Relaxed structures from a DFT study of Al on Si's site at the 30° Shockley partial in Si (Fd-3m)

They can include metastable forms and reference structures, such as a clean host or a free molecule. Learned potentials proposed many of the starting structures, and made any amorphous part.

The defect in the dipole's cell (AlSi575, charge +1), relaxed in r2SCAN:
576
Lattice="20.5541 -18.8822 0.9265 19.5229 18.8822 -0.7957 0 0 15.3992" pbc="T T T"
Si 11.988 9.031 -0.323
Si 27.568 9.824 -0.259
Si 16.497 5.888 -0.152
Si 25.384 6.669 -0.168
Si 25.362 9.019 -0.181
Si 14.228 9.811 -0.208
Si 14.25 12.182 -0.192
Si 16.55 3.53 -0.083
Si 23.228 3.529 -0.064
Si 23.173 5.883 -0.121
Si 18.723 6.667 -0.123
Si 18.703 9.026 -0.142
Si 20.927 9.807 -0.136
Si 20.935 12.165 -0.111
Si 23.155 12.949 -0.135
Si 16.491 12.959 -0.128
Si 16.551 15.324 -0.055
Si 23.192 15.307 -0.07
Si 21.019 2.741 -0.042
Si 18.794 16.109 -0.03
Si 12.378 -0.412 0.142
Si 18.914 -0.398 0.086
Si 14.551 0.387 0.071
Si 21.119 0.386 0.067
Si 12.422 -2.78 0.269
Si 25.759 -2.747 0.256
Si 28.073 -6.678 0.4
Si 10.288 -6.036 0.439
Si 10.283 -3.728 0.438
Si 30.305 -3.487 0.435
Si 30.298 -5.862 0.497
Si 8.047 -6.727 0.557
Si 5.876 -2.772 0.669
Si 32.558 -2.785 0.755
Si 5.954 -0.392 0.844
Si 3.789 0.412 0.935
Si 39.547 -0.405 1.059
Si 37.352 0.398 1.114
Si 4.066 2.765 1.159
Si 6.333 3.532 1.239
Al 32.796 -0.398 1.251
Si 6.377 5.896 1.317
Si 33.119 3.588 1.444
Si 33.137 5.931 1.492
Si 8.626 6.648 1.516
Si 28.704 6.715 1.62
Si 28.688 9.053 1.637
Si 10.872 9.842 1.576
Si 9.186 -0.625 1.716
Si 10.949 2.693 1.679
Si 30.904 2.855 1.683
Si 13.134 5.88 1.678
Si 26.507 5.893 1.746
Si 15.353 9.031 1.73
Si 13.173 3.515 1.762
Si 26.553 3.54 1.8
Si 19.841 5.882 1.812
Si 15.365 6.667 1.757
Si 22.059 6.663 1.804
Si 22.036 9.018 1.787
Si 17.584 9.811 1.778
Si 24.252 9.799 1.752
Si 24.252 12.149 1.773
Si 17.6 12.174 1.801
Si 19.83 12.955 1.82
Si 24.479 0.389 1.949
Si 17.679 2.743 1.865
Si 24.352 2.744 1.861
Si 19.897 3.525 1.872
Si 19.883 15.314 1.891
Si 22.109 16.108 1.876
Si 15.596 -0.401 2.044
Si 22.272 -0.4 1.983
Si 28.804 -0.375 1.974
Si 11.246 0.367 2.039
Si 17.801 0.389 2.007
Si 17.964 -16.114 2.098
Si 20.189 -15.319 2.073
Si 20.179 -3.535 2.116
Si 15.726 -2.757 2.131
Si 22.396 -2.754 2.121
Si 20.244 -12.961 2.153
Si 15.823 -12.162 2.209
Si 22.473 -12.178 2.166
Si 15.825 -9.811 2.235
Si 22.489 -9.818 2.198
Si 18.04 -9.028 2.195
Si 24.719 -9.04 2.243
Si 18.017 -6.674 2.183
Si 24.707 -6.678 2.223
Si 13.571 -5.909 2.247
Si 20.234 -5.891 2.172
Si 13.527 -3.554 2.195
Si 26.901 -3.528 2.221
Si 26.936 -5.892 2.299
Si 9.169 -2.884 2.329
Si 29.121 -2.704 2.293
Si 29.198 -9.852 2.399
Si 11.389 -9.069 2.355
Si 11.375 -6.73 2.375
Si 30.847 0.609 2.352
Si 31.442 -6.658 2.455
Si 6.941 -5.957 2.501
Si 6.96 -3.618 2.544
Si 33.69 -5.897 2.649
Si 33.722 -3.526 2.699
Si 7.257 0.367 2.694
Si 35.991 -2.761 2.796
Si 2.719 -0.406 2.851
Si 0.527 0.401 2.903
Si 36.268 -0.407 3.034
Si 7.478 2.707 3.147
Si 34.115 0.438 3.173
Si 34.212 2.789 3.347
Si 32.03 6.713 3.433
Si 9.748 3.433 3.535
Si 9.752 5.824 3.475
Si 11.989 9.03 3.528
Si 29.795 3.721 3.564
Si 29.788 6.028 3.56
Si 11.986 6.648 3.576
Si 14.226 9.813 3.643
Si 27.582 9.809 3.59
Si 14.317 2.735 3.728
Si 27.656 2.764 3.728
Si 16.492 5.884 3.698
Si 23.182 5.882 3.727
Si 18.719 6.666 3.727
Si 25.394 6.673 3.678
Si 18.702 9.025 3.706
Si 25.368 9.023 3.667
Si 20.927 9.808 3.713
Si 14.244 12.185 3.661
Si 20.941 12.167 3.735
Si 16.485 12.959 3.726
Si 23.164 12.951 3.712
Si 21.027 2.742 3.806
Si 16.543 3.524 3.769
Si 23.236 3.527 3.783
Si 16.537 15.322 3.799
Si 23.215 15.31 3.774
Si 18.78 16.108 3.826
Si 18.955 -0.397 3.923
Si 25.506 -0.401 3.931
Si 21.16 0.388 3.905
Si 27.674 0.396 3.867
Si 21.278 -16.114 3.994
Si 16.89 -15.299 4.045
Si 23.519 -15.32 4.016
Si 19.057 -2.752 4.031
Si 12.226 -0.43 4.048
Si 14.439 0.384 3.951
Si 23.579 -12.96 4.095
Si 16.928 -12.948 4.119
Si 19.144 -12.166 4.086
Si 19.151 -9.81 4.117
Si 21.373 -9.031 4.119
Si 21.351 -6.674 4.106
Si 16.904 -5.895 4.109
Si 23.575 -5.897 4.133
Si 16.849 -3.541 4.056
Si 23.523 -3.541 4.069
Si 12.416 -2.777 4.125
Si 25.742 -2.747 4.109
Si 25.82 -12.185 4.159
Si 25.844 -9.817 4.181
Si 14.715 -9.032 4.169
Si 14.694 -6.682 4.16
Si 28.09 -6.656 4.249
Si 12.51 -9.837 4.252
Si 28.083 -9.036 4.297
Si 10.245 -5.917 4.295
Si 30.327 -5.833 4.344
Si 10.224 -3.556 4.3
Si 30.339 -3.443 4.279
Si 8.044 -6.726 4.409
Si 5.918 -2.792 4.51
Si 32.624 -2.716 4.634
Si 6.135 -0.43 4.631
Si 3.928 0.393 4.737
Si 30.911 0.624 4.776
Si 39.496 -0.407 4.945
Si 32.978 -0.388 5.041
Si 37.3 0.399 5.013
Si 4.086 2.757 4.998
Si 6.348 3.522 5.072
Si 6.387 5.89 5.157
Si 33.13 3.63 5.275
Si 33.14 5.961 5.343
Si 30.929 2.878 5.405
Si 8.632 6.648 5.361
Si 10.872 9.845 5.425
Si 10.922 2.679 5.544
Si 13.125 5.868 5.531
Si 28.696 6.725 5.521
Si 28.686 9.06 5.513
Si 13.158 3.5 5.616
Si 26.543 3.547 5.65
Si 26.499 5.899 5.604
Si 15.359 6.659 5.606
Si 22.061 6.663 5.65
Si 15.351 9.024 5.577
Si 22.035 9.017 5.634
Si 17.584 9.806 5.626
Si 24.252 9.796 5.601
Si 24.248 12.146 5.627
Si 17.605 12.168 5.647
Si 28.967 -0.356 5.722
Si 17.684 2.744 5.711
Si 24.344 2.746 5.72
Si 19.9 3.527 5.719
Si 19.843 5.883 5.658
Si 19.835 12.952 5.666
Si 19.894 15.312 5.732
Si 22.122 16.108 5.715
Si 15.632 -0.402 5.849
Si 17.828 0.39 5.828
Si 20.183 -15.317 5.931
Si 22.239 -0.401 5.866
Si 24.432 0.392 5.85
Si 17.958 -16.116 5.959
Si 20.241 -12.958 6.006
Si 22.469 -12.172 6.02
Si 22.49 -9.812 6.048
Si 18.042 -9.025 6.047
Si 18.015 -6.672 6.037
Si 20.232 -5.891 6.025
Si 13.534 -3.558 6.043
Si 20.175 -3.536 5.969
Si 15.731 -2.757 5.973
Si 22.39 -2.754 5.976
Si 11.092 0.348 5.988
Si 15.829 -12.152 6.056
Si 15.826 -9.804 6.086
Si 24.722 -9.032 6.095
Si 24.715 -6.669 6.072
Si 13.576 -5.911 6.089
Si 26.948 -5.877 6.146
Si 26.915 -3.51 6.065
Si 29.151 -2.689 6.134
Si 29.2 -9.851 6.247
Si 11.389 -9.07 6.181
Si 11.378 -6.733 6.176
Si 31.441 -6.653 6.309
Si 9.144 -2.875 6.306
Si 6.935 -5.96 6.355
Si 6.943 -3.622 6.423
Si 33.686 -5.894 6.505
Si 33.724 -3.522 6.581
Si 2.784 -0.406 6.646
Si 7.096 0.396 6.644
Si 35.987 -2.762 6.66
Si 0.59 0.401 6.711
Si 36.152 -0.399 6.922
Si 9.144 -0.623 6.959
Si 33.941 0.419 7.048
Si 7.45 2.725 7.017
Si 34.16 2.781 7.179
Si 9.745 5.83 7.328
Si 32.029 6.723 7.287
Si 9.733 3.442 7.391
Si 29.849 3.557 7.403
Si 29.828 5.914 7.404
Si 11.983 6.65 7.426
Si 11.989 9.03 7.375
Si 27.566 9.825 7.443
Si 16.499 5.886 7.545
Si 25.383 6.671 7.532
Si 25.361 9.02 7.519
Si 14.229 9.81 7.489
Si 14.254 12.179 7.504
Si 14.33 2.735 7.574
Si 27.66 2.767 7.57
Si 16.55 3.528 7.615
Si 23.228 3.531 7.637
Si 23.171 5.884 7.58
Si 18.723 6.667 7.576
Si 18.703 9.025 7.556
Si 20.928 9.806 7.562
Si 20.936 12.164 7.586
Si 23.157 12.949 7.563
Si 16.496 12.953 7.571
Si 16.558 15.314 7.643
Si 23.195 15.306 7.628
Si 25.628 -0.394 7.746
Si 27.837 0.421 7.656
Si 21.018 2.742 7.659
Si 18.8 16.106 7.669
Si 21.294 -16.114 7.837
Si 12.379 -0.413 7.842
Si 18.912 -0.398 7.788
Si 14.552 0.387 7.77
Si 21.115 0.387 7.771
Si 16.861 -15.318 7.899
Si 23.533 -15.321 7.856
Si 23.586 -12.962 7.938
Si 19.134 -12.174 7.938
Si 16.841 -3.538 7.908
Si 23.532 -3.534 7.917
Si 19.049 -2.752 7.883
Si 16.913 -12.959 7.969
Si 25.827 -12.191 8.003
Si 19.149 -9.816 7.967
Si 25.847 -9.822 8.028
Si 14.709 -9.033 8.021
Si 21.372 -9.032 7.97
Si 14.683 -6.683 8.014
Si 21.356 -6.674 7.955
Si 16.894 -5.892 7.961
Si 23.582 -5.892 7.982
Si 12.423 -2.781 7.968
Si 25.757 -2.745 7.955
Si 12.494 -9.815 8.105
Si 28.084 -9.038 8.146
Si 28.087 -6.657 8.1
Si 10.288 -6.037 8.139
Si 10.284 -3.728 8.137
Si 30.326 -3.442 8.14
Si 30.321 -5.834 8.198
Si 8.046 -6.725 8.258
Si 5.879 -2.773 8.367
Si 32.598 -2.716 8.512
Si 5.959 -0.393 8.539
Si 3.796 0.412 8.63
Si 39.56 -0.409 8.753
Si 37.37 0.396 8.805
Si 4.069 2.765 8.858
Si 6.336 3.532 8.938
Si 32.816 -0.378 8.974
Si 6.379 5.896 9.016
Si 33.118 3.608 9.143
Si 33.136 5.947 9.191
Si 8.627 6.649 9.215
Si 28.7 6.721 9.325
Si 28.687 9.058 9.341
Si 10.874 9.841 9.273
Si 9.187 -0.626 9.415
Si 10.95 2.692 9.378
Si 30.909 2.873 9.368
Si 13.134 5.878 9.376
Si 26.505 5.897 9.447
Si 15.355 9.025 9.425
Si 13.173 3.515 9.461
Si 26.551 3.544 9.501
Si 19.84 5.883 9.512
Si 15.366 6.663 9.453
Si 22.058 6.665 9.505
Si 22.035 9.019 9.487
Si 17.586 9.808 9.476
Si 24.252 9.8 9.452
Si 24.251 12.149 9.473
Si 17.604 12.17 9.501
Si 19.834 12.952 9.519
Si 17.679 2.744 9.565
Si 24.351 2.746 9.562
Si 19.897 3.527 9.573
Si 19.888 15.31 9.59
Si 22.114 16.106 9.574
Si 15.595 -0.401 9.745
Si 22.272 -0.399 9.686
Si 28.83 -0.377 9.657
Si 11.246 0.367 9.738
Si 17.8 0.39 9.709
Si 24.477 0.391 9.654
Si 17.97 -16.118 9.795
Si 20.193 -15.319 9.773
Si 20.178 -3.535 9.816
Si 15.726 -2.755 9.831
Si 22.396 -2.753 9.821
Si 20.245 -12.961 9.852
Si 15.824 -12.159 9.909
Si 22.473 -12.177 9.866
Si 15.825 -9.809 9.935
Si 22.489 -9.817 9.897
Si 18.04 -9.027 9.895
Si 24.721 -9.038 9.942
Si 18.017 -6.673 9.882
Si 24.71 -6.676 9.922
Si 13.571 -5.907 9.947
Si 20.234 -5.891 9.871
Si 13.527 -3.553 9.895
Si 26.902 -3.525 9.92
Si 26.94 -5.888 9.999
Si 9.17 -2.885 10.028
Si 29.126 -2.704 10
Si 30.893 0.612 9.974
Si 29.2 -9.851 10.098
Si 11.387 -9.063 10.058
Si 11.374 -6.726 10.077
Si 31.447 -6.658 10.155
Si 6.941 -5.956 10.201
Si 6.961 -3.617 10.244
Si 33.697 -5.908 10.346
Si 33.745 -3.541 10.42
Si 7.258 0.366 10.393
Si 36.013 -2.775 10.5
Si 2.731 -0.408 10.546
Si 0.544 0.4 10.594
Si 36.298 -0.42 10.721
Si 34.13 0.377 10.808
Si 7.478 2.706 10.847
Si 34.204 2.757 11.016
Si 32.03 6.715 11.135
Si 9.748 3.432 11.234
Si 9.752 5.823 11.174
Si 11.988 9.027 11.226
Si 29.8 3.711 11.263
Si 29.791 6.021 11.258
Si 11.986 6.647 11.274
Si 14.229 9.802 11.337
Si 27.581 9.812 11.293
Si 14.316 2.736 11.428
Si 27.658 2.767 11.428
Si 16.492 5.885 11.398
Si 23.181 5.884 11.428
Si 18.718 6.666 11.428
Si 25.393 6.674 11.379
Si 18.702 9.026 11.407
Si 25.367 9.025 11.368
Si 20.927 9.808 11.413
Si 14.253 12.167 11.352
Si 20.942 12.167 11.437
Si 16.491 12.952 11.426
Si 23.165 12.951 11.413
Si 21.027 2.743 11.507
Si 16.542 3.525 11.469
Si 23.236 3.529 11.484
Si 16.547 15.314 11.506
Si 23.215 15.31 11.475
Si 18.788 16.105 11.525
Si 18.955 -0.396 11.624
Si 25.529 -0.398 11.625
Si 21.16 0.389 11.606
Si 27.705 0.399 11.56
Si 21.283 -16.115 11.692
Si 16.886 -15.319 11.742
Si 23.522 -15.32 11.715
Si 19.057 -2.751 11.731
Si 12.225 -0.43 11.749
Si 14.438 0.385 11.652
Si 16.922 -12.961 11.816
Si 23.58 -12.96 11.794
Si 19.14 -12.173 11.785
Si 19.148 -9.815 11.816
Si 21.371 -9.034 11.818
Si 21.351 -6.676 11.804
Si 16.904 -5.894 11.808
Si 23.576 -5.897 11.832
Si 16.849 -3.54 11.755
Si 23.525 -3.54 11.768
Si 12.415 -2.776 11.826
Si 25.745 -2.747 11.808
Si 25.821 -12.186 11.858
Si 25.845 -9.818 11.88
Si 14.715 -9.031 11.869
Si 14.694 -6.681 11.86
Si 28.092 -6.658 11.949
Si 12.51 -9.835 11.953
Si 28.084 -9.038 11.996
Si 10.244 -5.915 11.997
Si 30.33 -5.839 12.043
Si 10.224 -3.554 12.001
Si 30.346 -3.45 11.983
Si 8.044 -6.724 12.11
Si 5.918 -2.791 12.21
Si 32.635 -2.735 12.34
Si 6.135 -0.43 12.332
Si 3.928 0.392 12.438
Si 30.951 0.601 12.433
Si 39.516 -0.41 12.633
Si 33.018 -0.407 12.706
Si 37.332 0.394 12.697
Si 4.086 2.756 12.698
Si 6.348 3.52 12.772
Si 6.385 5.888 12.857
Si 33.139 3.606 12.962
Si 33.143 5.945 13.035
Si 30.94 2.853 13.095
Si 8.63 6.644 13.06
Si 10.87 9.839 13.123
Si 10.921 2.68 13.244
Si 13.124 5.869 13.231
Si 28.701 6.718 13.22
Si 28.688 9.056 13.212
Si 13.157 3.501 13.316
Si 26.501 5.898 13.303
Si 15.358 6.66 13.307
Si 15.351 9.026 13.279
Si 22.034 9.018 13.335
Si 17.584 9.806 13.328
Si 24.251 9.797 13.302
Si 24.247 12.146 13.328
Si 28.998 -0.363 13.413
Si 17.683 2.745 13.411
Si 24.347 2.745 13.419
Si 19.9 3.527 13.419
Si 26.547 3.546 13.351
Si 19.843 5.883 13.359
Si 22.06 6.664 13.35
Si 17.605 12.168 13.351
Si 19.836 12.953 13.368
Si 19.894 15.312 13.435
Si 22.121 16.108 13.416
Si 15.631 -0.401 13.549
Si 17.827 0.391 13.528
Si 24.445 0.39 13.544
Si 20.187 -15.318 13.629
Si 22.248 -0.401 13.562
Si 17.964 -16.118 13.655
Si 20.241 -12.959 13.704
Si 22.469 -12.173 13.718
Si 22.489 -9.813 13.747
Si 18.041 -9.028 13.746
Si 18.016 -6.673 13.736
Si 20.233 -5.892 13.724
Si 13.533 -3.558 13.744
Si 20.176 -3.536 13.668
Si 15.731 -2.757 13.672
Si 22.392 -2.755 13.675
Si 11.09 0.348 13.688
Si 15.829 -12.159 13.754
Si 15.826 -9.808 13.785
Si 24.721 -9.034 13.793
Si 24.714 -6.67 13.77
Si 13.576 -5.911 13.789
Si 26.947 -5.882 13.845
Si 26.915 -3.513 13.764
Si 29.151 -2.701 13.834
Si 29.198 -9.856 13.946
Si 11.389 -9.071 13.882
Si 11.378 -6.733 13.877
Si 31.439 -6.662 14.009
Si 9.143 -2.874 14.006
Si 6.934 -5.958 14.056
Si 6.942 -3.621 14.124
Si 33.693 -5.923 14.189
Si 33.729 -3.566 14.277
Si 2.781 -0.405 14.349
Si 7.093 0.396 14.347
Si 35.983 -2.764 14.355
Si 0.586 0.399 14.414
Si 36.182 -0.396 14.593
Si 9.142 -0.621 14.66
Si 33.997 0.422 14.691
Si 7.449 2.725 14.718
Si 34.177 2.777 14.871
Si 9.744 5.83 15.028
Si 32.034 6.708 14.983
Si 9.732 3.442 15.091
Si 29.861 3.535 15.104
Si 29.835 5.897 15.1
Si 11.982 6.65 15.126
Si 14.329 2.736 15.274
Si 27.665 2.762 15.269
Si 25.639 -0.396 15.44
Si 27.853 0.417 15.351
Si 21.291 -16.116 15.536
Si 16.866 -15.312 15.593
Si 23.53 -15.325 15.556
Si 23.582 -12.966 15.638
Si 19.138 -12.171 15.637
Si 16.841 -3.539 15.607
Si 23.533 -3.534 15.615
Si 19.049 -2.753 15.582
Si 16.918 -12.955 15.669
Si 25.822 -12.197 15.702
Si 19.151 -9.813 15.667
Si 25.84 -9.831 15.728
Si 14.709 -9.037 15.72
Si 21.374 -9.031 15.669
Si 14.683 -6.685 15.712
Si 21.357 -6.673 15.654
Si 16.894 -5.894 15.66
Si 23.583 -5.892 15.681
Si 12.496 -9.825 15.802
Si 28.075 -9.053 15.845
